Relaxed point defects in SrCa3Sn4O12 (Pm)

Each is one defect in a periodic cell, named by the atoms that it adds and removes. Nearby atoms may have rearranged, and its site needn't be the most stable one. Unless it was free, the lattice is the bulk crystal's, which may come from another functional.

One O vacancy (Ca12O47Sn16Sr4, charge +2), loosely relaxed in r2SCAN:
79
Lattice="-11.1339 0 0.0007 -5.5636 7.9489 -5.6993 -5.5636 -7.9489 -5.6993" pbc="T T T"
Sr -16.733 0.053 -11.323
O -13.521 -0.001 -10.964
O -19.157 0.019 -10.905
O -15.593 -1.646 -9.966
O -10.031 -1.605 -9.931
O -15.543 1.648 -9.918
O -10.103 1.904 -9.946
O -18.384 -2.42 -9.512
O -12.836 -2.447 -9.499
O -18.366 2.401 -9.488
O -12.754 2.517 -9.49
Ca -14.14 -0.079 -8.615
O -16.204 -3.977 -8.487
O -10.599 -3.977 -8.518
Ca -8.431 -0.03 -8.548
O -16.229 3.972 -8.469
Sn -16.751 -2.016 -8.307
Sn -11.188 -2.041 -8.296
Sn -11.265 1.816 -8.295
Sn -16.726 1.993 -8.283
O -11.839 -0.078 -8.176
O -17.264 -0.008 -8.217
Ca -13.908 -3.977 -8.036
Ca -8.324 -3.978 -8.047
Ca -13.945 3.974 -8.034
Ca -8.173 3.97 -8.018
O -15.055 1.569 -7.152
O -9.533 1.657 -7.227
O -15.092 -1.616 -7.138
O -9.539 -1.559 -7.14
O -12.288 2.447 -6.652
O -12.289 5.492 -6.653
O -6.768 -5.552 -6.649
O -12.296 -5.53 -6.605
O -12.295 -2.423 -6.604
O -6.769 -2.403 -6.649
O -6.76 2.41 -6.636
O -6.76 5.535 -6.636
O -9.002 3.973 -5.759
Sr -16.673 -7.918 -5.696
O -14.518 -3.978 -5.702
O -8.96 -3.976 -5.688
Sr -16.673 -0.038 -5.694
O -14.545 3.971 -5.686
Sr -11.172 -0.055 -5.623
Sn -13.964 -5.918 -5.455
Sn -8.407 -5.94 -5.464
Sn -13.964 -2.038 -5.453
Sn -8.407 -2.013 -5.466
Sn -8.416 2.014 -5.468
Sn -8.417 5.932 -5.469
Sn -13.994 2.004 -5.45
Sn -13.994 5.938 -5.45
Ca -5.692 -3.976 -5.267
O -7.959 -0.002 -5.267
O -13.596 -0.026 -5.204
Ca -5.709 3.973 -5.155
Ca -11.243 -3.977 -5.147
Ca -11.267 3.97 -5.122
O -10.03 1.643 -4.268
O -4.542 -1.915 -4.246
O -9.982 -1.653 -4.221
O -4.467 1.599 -4.23
O -7.196 -2.515 -3.79
O -12.804 -2.41 -3.789
O -12.821 2.411 -3.811
O -7.27 2.446 -3.802
Ca -8.577 0.068 -2.918
Ca -2.867 0.029 -2.846
Sn -11.164 -1.999 -2.584
Sn -5.702 -1.82 -2.595
Sn -11.186 2.011 -2.607
Sn -5.625 2.036 -2.596
O -11.699 0.002 -2.52
O -6.277 0.074 -2.477
O -3.972 -1.654 -1.525
O -9.491 -1.577 -1.454
O -9.527 1.608 -1.44
O -3.975 1.558 -1.44

One O vacancy (Ca12O47Sn16Sr4, charge +1, atomic moments summing to 0.6 μB), loosely relaxed in r2SCAN:
79
Lattice="-11.1339 0 0.0007 -5.5636 7.9489 -5.6993 -5.5636 -7.9489 -5.6993" pbc="T T T"
Sr -16.722 0.014 -11.366
O -13.528 0.001 -10.961
O -19.141 0.014 -10.912
O -15.596 -1.646 -9.96
O -10.086 1.849 -9.989
O -10.034 -1.615 -9.94
O -15.577 1.636 -9.936
O -18.395 -2.418 -9.487
O -12.831 -2.427 -9.49
O -18.383 2.418 -9.486
O -12.814 2.483 -9.498
Ca -14.092 -0.029 -8.61
Ca -8.455 -0.019 -8.563
O -16.202 -3.977 -8.488
O -10.628 -3.977 -8.503
O -16.213 3.972 -8.484
Sn -16.75 -2.008 -8.299
Sn -11.187 -2.008 -8.297
Sn -16.741 1.995 -8.288
Sn -11.219 1.981 -8.292
O -17.291 -0.005 -8.199
O -11.761 0.01 -8.213
Ca -13.907 -3.977 -8.049
Ca -8.339 -3.977 -8.044
Ca -13.932 3.973 -8.022
Ca -8.244 3.97 -8.013
O -15.075 -1.597 -7.161
O -9.526 -1.563 -7.152
O -15.067 1.577 -7.154
O -9.499 1.632 -7.201
O -12.29 -5.557 -6.608
O -6.757 -5.543 -6.633
O -12.29 -2.396 -6.608
O -6.757 -2.412 -6.634
O -12.311 2.421 -6.604
O -6.753 2.422 -6.627
O -12.312 5.522 -6.604
O -6.753 5.523 -6.627
Sr -5.553 -7.917 -5.684
O -14.51 -3.977 -5.727
O -8.987 -3.977 -5.708
Sr -11.159 -0.018 -5.666
Sr -5.553 -0.039 -5.684
O -14.558 3.971 -5.673
O -8.99 3.973 -5.721
Sn -13.966 -5.926 -5.464
Sn -8.418 -5.937 -5.466
Sn -13.966 -2.028 -5.463
Sn -8.418 -2.016 -5.467
Sn -8.412 2.008 -5.462
Sn -8.413 5.938 -5.462
Sn -13.995 2.004 -5.445
Sn -13.995 5.938 -5.445
O -7.966 -0.005 -5.263
Ca -5.685 -3.976 -5.225
O -13.579 -0.02 -5.212
Ca -11.261 -3.977 -5.146
Ca -11.269 3.971 -5.121
Ca -5.709 3.973 -5.142
O -4.523 -1.857 -4.289
O -10.033 1.642 -4.262
O -10.014 -1.641 -4.238
O -4.469 1.609 -4.239
O -7.251 -2.485 -3.798
O -12.82 -2.426 -3.787
O -12.832 2.411 -3.787
O -7.265 2.424 -3.792
Ca -8.528 0.02 -2.912
Ca -2.891 0.016 -2.863
Sn -11.178 -2.001 -2.589
Sn -5.655 -1.986 -2.593
Sn -11.186 2.003 -2.599
Sn -5.624 2.003 -2.597
O -11.727 -0.001 -2.5
O -6.198 -0.014 -2.514
O -9.503 -1.585 -1.456
O -3.937 -1.634 -1.501
O -9.511 1.59 -1.462
O -3.962 1.561 -1.452

One Sr vacancy (Ca12O48Sn16Sr3, charge -2), loosely relaxed in r2SCAN:
79
Lattice="-11.1339 0 0.0007 -5.5636 7.9489 -5.6993 -5.5636 -7.9489 -5.6993" pbc="T T T"
Sr -16.656 -0.002 -11.391
O -19.039 -0.001 -10.958
O -13.579 -0.001 -10.928
O -15.587 -1.673 -9.96
O -15.587 1.668 -9.96
O -10.029 1.66 -9.951
O -10.023 -1.654 -9.945
O -12.842 -2.461 -9.474
O -18.403 -2.426 -9.495
O -18.404 2.422 -9.495
O -12.846 2.452 -9.471
Ca -8.541 -0.003 -8.653
Ca -14.055 0 -8.616
O -16.219 -3.982 -8.482
O -10.636 -3.971 -8.481
O -16.219 3.977 -8.482
O -10.638 3.967 -8.481
Sn -16.759 -2.01 -8.308
Sn -11.197 -1.973 -8.331
Sn -16.761 2.007 -8.309
Sn -11.196 1.968 -8.33
O -17.321 -0.002 -8.22
O -11.785 -0.002 -8.094
Ca -13.931 -4.021 -8.035
Ca -8.334 -3.979 -8.043
Ca -13.931 4.018 -8.032
Ca -8.336 3.977 -8.044
O -15.08 -1.583 -7.167
O -9.51 -1.58 -7.165
O -15.081 1.581 -7.167
O -9.51 1.576 -7.165
O -6.79 -5.412 -6.674
O -6.789 5.408 -6.674
O -12.294 -5.552 -6.59
O -12.304 -2.42 -6.619
O -6.726 -2.373 -6.597
O -12.304 2.418 -6.62
O -6.728 2.37 -6.598
O -12.295 5.551 -6.59
O -14.546 -3.98 -5.687
O -8.974 -3.988 -5.69
Sr -5.574 -0.002 -5.699
O -14.547 3.978 -5.685
O -8.975 3.984 -5.69
Sr -11.159 -0.002 -5.643
Sn -14.029 -5.987 -5.473
Sn -8.352 -5.971 -5.471
Sn -13.974 -2.019 -5.467
Sn -8.421 -2.021 -5.464
Sn -13.974 2.018 -5.467
Sn -8.422 2.017 -5.463
Sn -14.029 5.985 -5.472
Sn -8.351 5.968 -5.469
O -13.569 -0.001 -5.255
O -7.981 -0.002 -5.231
Ca -11.26 -3.971 -5.123
Ca -5.692 -3.989 -5.138
Ca -11.261 3.968 -5.124
Ca -5.694 3.98 -5.137
O -10.04 -1.674 -4.26
O -4.468 -1.654 -4.256
O -10.042 1.67 -4.261
O -4.471 1.656 -4.259
O -12.826 -2.41 -3.791
O -7.245 -2.429 -3.801
O -12.827 2.407 -3.79
O -7.245 2.425 -3.801
Ca -8.491 -0.002 -2.904
Ca -2.918 -0.004 -2.91
Sn -5.62 -2.012 -2.582
O -11.747 -0.002 -2.622
Sn -5.62 2.01 -2.582
Sn -11.183 -1.968 -2.534
O -6.175 -0.001 -2.511
Sn -11.183 1.963 -2.535
O -9.395 -1.693 -1.575
O -9.395 1.69 -1.576
O -3.928 -1.583 -1.473
O -3.929 1.578 -1.475

One Sr vacancy (Ca12O48Sn16Sr3, charge -1, atomic moments summing to 0.8 μB), loosely relaxed in r2SCAN:
79
Lattice="-11.1339 0 0.0007 -5.5636 7.9489 -5.6993 -5.5636 -7.9489 -5.6993" pbc="T T T"
Sr -16.656 -0.002 -11.393
O -19.049 -0.001 -10.959
O -13.592 -0.002 -10.913
O -15.58 -1.672 -9.96
O -15.58 1.668 -9.96
O -10.003 -1.648 -9.929
O -10.009 1.65 -9.935
O -12.829 -2.456 -9.481
O -18.411 -2.41 -9.499
O -18.412 2.407 -9.499
O -12.831 2.45 -9.479
Ca -14.063 0 -8.589
Ca -8.513 -0.004 -8.628
O -16.232 -3.978 -8.485
O -10.626 -3.956 -8.493
O -16.231 3.975 -8.485
O -10.626 3.951 -8.493
Sn -16.758 -2.007 -8.304
Sn -11.214 -1.975 -8.3
Sn -16.759 2.004 -8.305
Sn -11.214 1.971 -8.3
O -17.305 -0.001 -8.225
O -11.787 -0.002 -8.1
Ca -13.94 -4.019 -8.044
Ca -8.327 -3.984 -8.046
Ca -13.939 4.015 -8.042
Ca -8.327 3.982 -8.045
O -15.083 -1.593 -7.164
O -9.517 -1.58 -7.17
O -15.083 1.592 -7.163
O -9.517 1.575 -7.171
O -6.781 -5.417 -6.667
O -6.78 5.414 -6.667
O -12.279 -5.544 -6.599
O -12.318 -2.423 -6.613
O -6.739 -2.369 -6.608
O -12.318 2.421 -6.613
O -6.74 2.367 -6.609
O -12.279 5.542 -6.598
O -14.55 -3.991 -5.68
O -8.975 -3.98 -5.691
Sr -5.574 -0.001 -5.689
O -14.55 3.989 -5.679
O -8.975 3.977 -5.691
Sr -11.159 -0.002 -5.625
Sn -14.001 -5.983 -5.499
Sn -8.355 -5.951 -5.472
Sn -13.983 -2.023 -5.459
Sn -8.424 -2.014 -5.462
Sn -13.983 2.02 -5.459
Sn -8.424 2.01 -5.463
Sn -8.354 5.947 -5.472
Sn -14.002 5.981 -5.498
O -13.577 -0.001 -5.266
O -7.984 -0.002 -5.238
Ca -11.26 -3.955 -5.123
Ca -5.699 -3.966 -5.147
Ca -11.261 3.953 -5.123
Ca -5.7 3.96 -5.146
O -10.043 -1.682 -4.259
O -4.473 -1.661 -4.257
O -10.043 1.679 -4.26
O -4.474 1.66 -4.259
O -12.827 -2.409 -3.791
O -7.243 -2.432 -3.801
O -12.827 2.406 -3.791
O -7.243 2.428 -3.802
Ca -8.49 -0.002 -2.912
Ca -2.924 -0.003 -2.919
Sn -5.615 -2.013 -2.59
O -11.753 -0.002 -2.621
Sn -5.615 2.009 -2.59
Sn -11.187 -1.962 -2.537
O -6.173 -0.002 -2.508
Sn -11.186 1.959 -2.538
O -9.397 -1.693 -1.574
O -9.397 1.69 -1.575
O -3.926 -1.585 -1.471
O -3.926 1.58 -1.472

One Ca vacancy (Ca11O48Sn16Sr4, charge -2), loosely relaxed in r2SCAN:
79
Lattice="-11.1339 0 0.0007 -5.5636 7.9489 -5.6993 -5.5636 -7.9489 -5.6993" pbc="T T T"
O -19.102 -0.007 -10.953
O -13.519 0 -10.957
O -15.607 -1.68 -9.981
O -10.028 -1.643 -9.953
O -10.05 1.661 -9.991
O -15.52 1.504 -9.884
O -18.388 -2.438 -9.488
O -12.819 -2.436 -9.509
O -12.831 2.438 -9.48
O -18.518 2.28 -9.371
Ca -14.059 -0.01 -8.592
Ca -8.468 0.05 -8.61
O -16.184 -3.976 -8.482
O -10.625 3.975 -8.495
Sn -16.751 2.036 -8.362
O -16.181 3.973 -8.354
Sn -16.747 -2.001 -8.295
Sn -11.179 -2.018 -8.286
Sn -11.185 2.001 -8.318
O -17.293 -0.004 -8.22
O -11.731 0.008 -8.228
Ca -13.863 -3.971 -8.004
Ca -8.345 -3.978 -8.022
Ca -13.913 3.977 -8.028
Ca -8.334 3.968 -8.045
O -15.082 -1.586 -7.159
O -9.5 -1.565 -7.171
O -15.075 1.591 -7.158
O -9.524 1.584 -7.159
O -12.376 -5.622 -6.689
O -12.376 -2.329 -6.689
O -6.737 -5.571 -6.616
O -6.736 -2.377 -6.613
O -12.296 2.406 -6.613
O -6.732 2.392 -6.622
O -12.297 5.541 -6.613
O -6.73 5.559 -6.619
Sr -11.136 -7.936 -5.705
O -14.571 -3.976 -5.685
O -8.849 -3.975 -5.718
Sr -16.692 0.008 -5.722
Sr -11.137 -0.013 -5.704
O -14.516 3.973 -5.677
O -8.969 3.975 -5.72
Sn -13.944 -5.912 -5.454
Sn -8.446 -5.924 -5.452
Sn -13.943 -2.039 -5.453
Sn -8.447 -2.025 -5.452
Sn -13.977 2.003 -5.46
Sn -8.4 2.004 -5.471
Sn -13.978 5.942 -5.459
Sn -8.4 5.945 -5.472
O -13.538 0.004 -5.252
O -7.956 0 -5.258
Ca -5.732 -3.975 -5.162
Ca -5.678 3.974 -5.196
Ca -11.247 3.974 -5.139
O -4.486 -1.661 -4.291
O -4.464 1.641 -4.254
O -10.043 1.679 -4.282
O -9.959 -1.507 -4.186
O -7.268 -2.435 -3.78
O -12.823 2.435 -3.79
O -7.254 2.44 -3.811
O -12.956 -2.287 -3.669
Ca -2.906 -0.051 -2.91
Ca -8.497 0.004 -2.893
O -5.053 3.975 -2.855
Sn -11.189 -2.039 -2.664
Sn -5.621 -2.001 -2.618
Sn -11.183 1.998 -2.596
Sn -5.615 2.018 -2.587
O -11.73 0 -2.521
O -6.169 -0.008 -2.53
O -9.51 -1.597 -1.459
O -3.964 -1.578 -1.457
O -9.519 1.58 -1.459
O -3.936 1.568 -1.472
Sr -11.128 -0.01 -0.023

One Ca vacancy (Ca11O48Sn16Sr4, charge -1, atomic moments summing to 0.8 μB), loosely relaxed in r2SCAN:
79
Lattice="-11.1339 0 0.0007 -5.5636 7.9489 -5.6993 -5.5636 -7.9489 -5.6993" pbc="T T T"
Sr -16.7 0.004 -11.394
O -19.105 0 -10.957
O -13.518 -0.007 -10.958
O -15.598 -1.681 -9.973
O -10.015 -1.642 -9.953
O -10.06 1.655 -9.983
O -15.524 1.514 -9.89
O -18.385 -2.432 -9.492
O -12.815 -2.436 -9.507
O -12.83 2.435 -9.485
O -18.515 2.281 -9.373
Ca -14.065 -0.007 -8.589
Ca -8.463 0.044 -8.603
O -16.198 -3.975 -8.479
O -10.62 -3.974 -8.544
O -10.625 3.974 -8.494
Sn -16.75 2.038 -8.361
O -16.178 3.973 -8.36
Sn -16.749 -2.002 -8.301
Sn -11.169 -2.015 -8.307
Sn -11.187 2.003 -8.309
O -17.283 -0.006 -8.217
O -11.737 -0.002 -8.221
Ca -8.344 -3.978 -8.052
Ca -13.884 -3.973 -8.024
Ca -13.908 3.976 -8.025
Ca -8.33 3.971 -8.039
O -15.077 -1.601 -7.154
O -9.51 -1.575 -7.163
O -15.077 1.593 -7.158
O -9.527 1.578 -7.157
O -12.394 -5.62 -6.703
O -12.395 -2.327 -6.704
O -6.742 -5.57 -6.615
O -6.741 -2.379 -6.614
O -12.297 2.404 -6.615
O -6.732 2.39 -6.625
O -12.297 5.543 -6.615
O -6.731 5.56 -6.624
O -14.566 -3.975 -5.681
O -8.818 -3.975 -5.727
Sr -16.69 0.018 -5.721
Sr -11.137 -0.005 -5.695
O -14.513 3.973 -5.671
O -8.968 3.974 -5.715
Sn -13.972 2.002 -5.467
Sn -8.399 2.009 -5.472
Sn -13.973 5.944 -5.466
Sn -8.4 5.94 -5.473
Sn -13.962 -5.913 -5.433
Sn -8.44 -5.947 -5.449
Sn -13.963 -2.038 -5.432
Sn -8.44 -2.003 -5.449
O -13.541 -0.003 -5.258
O -7.955 0.007 -5.259
Ca -5.731 -3.975 -5.153
Ca -5.679 3.974 -5.205
Ca -11.247 3.974 -5.146
O -4.497 -1.656 -4.283
O -4.45 1.64 -4.253
O -10.034 1.68 -4.274
O -9.962 -1.517 -4.191
O -7.267 -2.433 -3.785
O -12.82 2.428 -3.794
O -7.249 2.439 -3.81
O -12.952 -2.285 -3.673
Ca -8.502 0.002 -2.89
Ca -2.9 -0.045 -2.904
Sn -11.187 -2.041 -2.662
Sn -5.624 -2.003 -2.61
Sn -11.184 1.999 -2.602
Sn -5.606 2.015 -2.607
O -11.72 0.004 -2.518
O -6.174 0.002 -2.522
O -9.513 -1.597 -1.46
O -3.965 -1.575 -1.457
O -9.514 1.598 -1.454
O -3.945 1.576 -1.464
Sr -11.125 -0.02 -0.022

One Sn vacancy (Ca12O48Sn15Sr4, charge -4), loosely relaxed in r2SCAN:
79
Lattice="-11.1339 0 0.0007 -5.5636 7.9489 -5.6993 -5.5636 -7.9489 -5.6993" pbc="T T T"
O -19.262 -0.158 -11.013
O -13.374 0.007 -10.934
O -10.191 -1.756 -10.054
O -15.63 -1.592 -9.994
O -15.568 1.565 -9.944
O -10.179 1.747 -9.879
O -18.355 -2.575 -9.501
O -12.895 -2.467 -9.431
O -12.942 2.458 -9.425
O -18.31 2.363 -9.329
Ca -19.589 0.459 -8.896
Ca -14.085 -0.027 -8.649
O -16.151 3.966 -8.496
O -10.706 4.016 -8.466
O -16.171 -3.951 -8.448
Sn -16.751 -2.005 -8.295
Sn -11.203 -2.017 -8.305
Sn -11.273 2.002 -8.274
O -17.341 -0.032 -8.217
Sn -16.703 1.995 -8.243
Ca -8.423 3.912 -8.214
O -11.814 -0.015 -8.119
Ca -8.319 -3.974 -7.972
Ca -13.895 4.075 -8.033
Ca -13.921 -4.427 -7.682
O -9.471 -1.576 -7.228
O -9.503 1.668 -7.179
O -15.134 -1.445 -7.128
O -15.048 1.528 -7.149
O -12.14 -5.582 -6.685
O -6.732 -5.521 -6.611
O -12.227 -2.379 -6.567
O -6.725 -2.436 -6.574
O -12.329 2.452 -6.592
O -12.33 5.498 -6.628
O -6.751 5.514 -6.637
O -6.645 2.327 -6.494
Sr -16.394 -7.796 -5.781
O -8.93 4.016 -5.777
O -9.061 -3.988 -5.679
Sr -11.056 -0.025 -5.728
Sr -5.658 -0.026 -5.668
O -14.597 3.927 -5.707
Sr -11.4 -7.809 -5.649
O -14.453 -3.845 -5.571
Sn -8.401 -5.953 -5.453
Sn -8.438 -2.033 -5.476
Sn -13.968 -1.95 -5.49
Sn -13.979 1.993 -5.458
Sn -8.415 2.047 -5.462
Sn -8.389 5.978 -5.455
Sn -14.009 5.862 -5.409
Ca -5.47 -4.146 -5.161
O -13.447 0.019 -5.238
O -8.064 0.014 -5.215
Ca -11.19 3.995 -5.153
Ca -11.544 -4.142 -5.104
Ca -5.751 4.036 -5.122
O -10.185 1.837 -4.452
O -4.444 1.568 -4.267
O -10.01 -1.598 -4.229
O -4.421 -1.543 -4.196
O -12.83 -2.403 -3.765
O -7.281 -2.344 -3.783
O -12.886 2.439 -3.769
O -7.267 2.373 -3.786
Ca -2.925 -0.043 -2.906
O -4.99 3.974 -2.872
Ca -8.44 -0.049 -2.814
Sn -11.22 2.002 -2.666
Sn -11.196 -2.019 -2.604
Sn -5.614 -1.977 -2.58
Sn -5.545 2.011 -2.616
O -11.775 -0.015 -2.547
O -6.152 -0.002 -2.509
O -9.561 1.569 -1.695
O -9.502 -1.691 -1.506
O -3.823 1.588 -1.512
O -3.956 -1.528 -1.426

One Sn vacancy (Ca12O48Sn15Sr4, charge -3, atomic moments summing to 0.8 μB), loosely relaxed in r2SCAN:
79
Lattice="-11.1339 0 0.0007 -5.5636 7.9489 -5.6993 -5.5636 -7.9489 -5.6993" pbc="T T T"
O -19.272 -0.156 -10.996
O -13.364 0.005 -10.926
O -10.198 -1.757 -10.06
O -15.631 -1.586 -9.989
O -15.552 1.571 -9.932
O -10.144 1.783 -9.897
O -18.369 -2.565 -9.5
O -12.906 -2.464 -9.414
O -12.891 2.48 -9.449
O -18.315 2.358 -9.334
Ca -19.569 0.396 -8.851
Ca -14.073 -0.048 -8.639
O -16.178 -3.954 -8.458
O -16.157 3.965 -8.49
O -10.666 4.017 -8.473
Sn -16.762 -2.014 -8.303
Sn -11.201 -2.021 -8.311
Sn -11.258 2.035 -8.255
O -17.323 -0.037 -8.205
O -11.769 0.009 -8.166
Sn -16.702 1.992 -8.241
Ca -8.37 3.912 -8.121
Ca -8.326 -3.976 -7.98
Ca -13.9 4.07 -8.04
Ca -13.914 -4.393 -7.764
O -9.473 -1.572 -7.233
O -9.496 1.673 -7.191
O -15.128 -1.5 -7.114
O -15.046 1.512 -7.146
O -12.156 -5.554 -6.683
O -6.732 -5.53 -6.615
O -12.243 -2.375 -6.569
O -6.732 -2.431 -6.58
O -12.331 2.454 -6.59
O -12.333 5.494 -6.634
O -6.769 5.496 -6.649
O -6.657 2.331 -6.502
Sr -16.383 -7.795 -5.794
O -9.044 -3.99 -5.676
Sr -11.054 -0.023 -5.736
Sr -5.662 -0.027 -5.659
O -14.601 3.928 -5.714
O -8.933 4.012 -5.746
Sr -11.411 -7.797 -5.636
O -14.54 -3.84 -5.64
Sn -8.396 -5.962 -5.452
Sn -8.443 -2.029 -5.477
Sn -13.952 -1.936 -5.465
Sn -13.982 1.998 -5.454
Sn -8.419 2.04 -5.456
Sn -14.013 5.863 -5.415
Sn -8.391 5.98 -5.448
Ca -5.587 -4.081 -5.158
O -13.441 0.024 -5.232
O -8.068 0.011 -5.221
Ca -11.483 -4.138 -5.107
Ca -11.197 4 -5.148
Ca -5.751 4.031 -5.127
O -10.186 1.825 -4.452
O -4.444 1.566 -4.258
O -10.019 -1.609 -4.234
O -4.414 -1.552 -4.198
O -12.833 -2.45 -3.783
O -7.267 -2.352 -3.79
O -12.889 2.435 -3.764
O -7.26 2.368 -3.793
Ca -2.934 -0.025 -2.892
O -4.999 3.972 -2.865
Ca -8.441 -0.054 -2.821
Sn -11.221 1.997 -2.669
Sn -11.2 -2.021 -2.603
Sn -5.609 -1.975 -2.572
Sn -5.556 2.009 -2.613
O -11.782 -0.025 -2.541
O -6.151 -0.001 -2.502
O -9.55 1.577 -1.71
O -9.51 -1.68 -1.503
O -3.849 1.583 -1.491
O -3.953 -1.533 -1.422

One interstitial O atom (Ca12O49Sn16Sr4, charge -2), loosely relaxed in r2SCAN:
81
Lattice="-11.1339 0 0.0007 -5.5636 7.9489 -5.6993 -5.5636 -7.9489 -5.6993" pbc="T T T"
O -19.129 -0.005 -10.916
O -13.533 -0.017 -10.909
O -15.633 -1.632 -9.98
O -10.168 1.774 -10.031
O -10.054 -1.599 -9.916
O -15.585 1.657 -9.923
O -18.457 -2.439 -9.457
O -12.787 2.405 -9.543
O -12.852 -2.426 -9.448
Ca -8.456 -0.235 -8.603
O -10.642 -3.966 -8.47
Ca -14.021 0.09 -8.544
O -16.289 3.956 -8.441
O -10.594 4.004 -8.432
Sn -16.744 -2.048 -8.323
Sn -11.213 -1.996 -8.269
Sn -16.827 1.974 -8.28
O -17.33 -0.044 -8.244
Ca -13.993 3.995 -8.187
Ca -13.918 -4.081 -8.08
Ca -8.341 -4.076 -8.062
O -11.71 0.01 -8.095
Sn -11.049 2.003 -8.108
Ca -8.283 3.953 -8.046
O -8.904 1.715 -7.716
O -15.081 -1.591 -7.201
O -9.553 -1.629 -7.105
O -15.211 1.496 -7.132
O -12.741 2.659 -6.935
O -6.772 -5.56 -6.693
O -12.342 -5.564 -6.643
O -6.722 -2.469 -6.635
O -12.321 -2.432 -6.591
O -12.327 5.634 -6.598
O -6.746 5.556 -6.578
O -6.683 2.361 -6.532
O -10.622 1.966 -6.099
Sr -11.163 -7.917 -5.679
Sr -5.58 -7.918 -5.676
O -14.574 -3.965 -5.72
O -8.952 -4.001 -5.694
Sr -5.599 0.024 -5.682
O -8.921 3.988 -5.671
Sn -8.585 1.93 -5.618
O -14.683 4.009 -5.647
Sn -14.021 -2.02 -5.489
Sn -8.383 -2.046 -5.469
Sn -14.027 2.046 -5.533
Sn -14.026 5.92 -5.457
Sn -8.4 -5.965 -5.448
Sn -14.016 -5.936 -5.409
Sr -11.216 -0.176 -5.446
Sn -8.431 5.941 -5.438
O -7.998 -0.053 -5.315
O -13.605 0.01 -5.312
Ca -11.303 3.935 -5.296
Ca -5.707 -4.096 -5.08
Ca -11.245 -3.991 -5.148
Ca -5.815 3.935 -5.117
O -9.978 -1.821 -4.192
O -4.459 -1.623 -4.247
O -4.424 1.641 -4.223
O -12.71 -5.409 -3.937
O -9.791 1.357 -3.941
O -12.784 2.394 -3.883
O -12.828 -2.364 -3.815
O -7.217 -2.421 -3.803
O -7.244 2.386 -3.839
Ca -2.978 0.011 -2.951
Ca -8.422 -0.011 -2.853
O -10.625 3.937 -2.892
Sn -11.21 -2.019 -2.556
Sn -5.601 -2.006 -2.583
Sn -11.162 1.963 -2.625
Sn -5.641 2.009 -2.614
O -11.808 -0.034 -2.517
O -6.128 -0.005 -2.512
O -3.949 1.6 -1.459
O -9.539 -1.555 -1.445
O -3.939 -1.548 -1.449
O -9.538 1.574 -1.375

One interstitial O atom (Ca12O49Sn16Sr4, charge -1, atomic moments summing to 0.9 μB), loosely relaxed in r2SCAN:
81
Lattice="-11.1339 0 0.0007 -5.5636 7.9489 -5.6993 -5.5636 -7.9489 -5.6993" pbc="T T T"
Sr -16.74 0.008 -11.369
Sr -11.143 0.008 -11.386
O -19.142 -0.009 -10.917
O -13.543 -0.003 -10.941
O -15.605 -1.62 -9.955
O -15.617 1.668 -9.954
O -10.123 1.699 -9.952
O -10.073 -1.641 -9.929
O -12.864 -2.421 -9.45
O -12.842 2.447 -9.547
O -18.492 -2.402 -9.427
Ca -8.464 -0.221 -8.614
Ca -14.114 -0.023 -8.595
O -16.252 3.973 -8.471
O -10.65 -3.97 -8.447
O -10.669 3.973 -8.444
Sn -16.772 -2.045 -8.33
Sn -11.228 -1.994 -8.261
Sn -16.802 1.995 -8.267
Sn -11.273 1.997 -8.266
O -17.315 -0.028 -8.247
O -11.803 -0.004 -8.159
Ca -8.348 -4.071 -8.068
Ca -13.939 -4.034 -8.051
Ca -13.982 3.982 -8.085
Ca -8.38 4.042 -8.086
O -8.608 1.776 -7.606
O -15.104 -1.641 -7.181
O -15.124 1.514 -7.189
O -9.587 -1.554 -7.092
O -12.644 2.591 -6.806
O -6.782 -5.542 -6.668
O -12.346 -5.565 -6.618
O -12.335 -2.433 -6.585
O -6.751 -2.436 -6.63
O -12.308 5.564 -6.558
O -6.741 5.577 -6.589
O -10.344 1.839 -6.485
O -6.493 2.341 -6.423
O -14.581 -3.986 -5.683
O -8.981 -3.982 -5.72
Sr -16.687 -0.014 -5.703
O -14.662 3.988 -5.651
O -8.887 3.973 -5.679
Sn -8.438 -5.952 -5.467
Sn -14.021 -2.031 -5.472
Sn -8.41 -2.028 -5.461
Sr -11.24 -0.108 -5.495
Sn -14.061 2.018 -5.502
Sn -8.389 1.965 -5.531
Sn -14.012 5.911 -5.452
Sn -14.008 -5.945 -5.408
Sn -8.427 5.942 -5.448
O -13.638 -0.01 -5.284
O -7.954 -0.038 -5.257
Ca -11.209 3.796 -5.334
Ca -11.26 -4.005 -5.144
Ca -5.724 -4.017 -5.118
Ca -5.767 4.017 -5.079
O -9.997 -1.716 -4.203
O -4.487 -1.683 -4.239
O -4.435 1.606 -4.189
O -9.88 1.517 -4.077
O -12.744 -5.409 -3.883
O -12.775 2.388 -3.896
O -12.834 -2.352 -3.801
O -7.264 -2.447 -3.79
O -7.264 2.408 -3.781
Ca -8.499 0.025 -2.892
Ca -2.966 -0.018 -2.926
O -10.65 3.952 -2.881
Sn -11.199 -2.013 -2.57
Sn -5.653 -2.013 -2.579
Sn -11.18 1.986 -2.608
Sn -5.65 1.997 -2.589
O -11.774 -0.013 -2.529
O -6.188 -0.016 -2.484
O -3.953 -1.602 -1.462
O -3.959 1.577 -1.465
O -9.521 -1.572 -1.448
O -9.552 1.579 -1.387
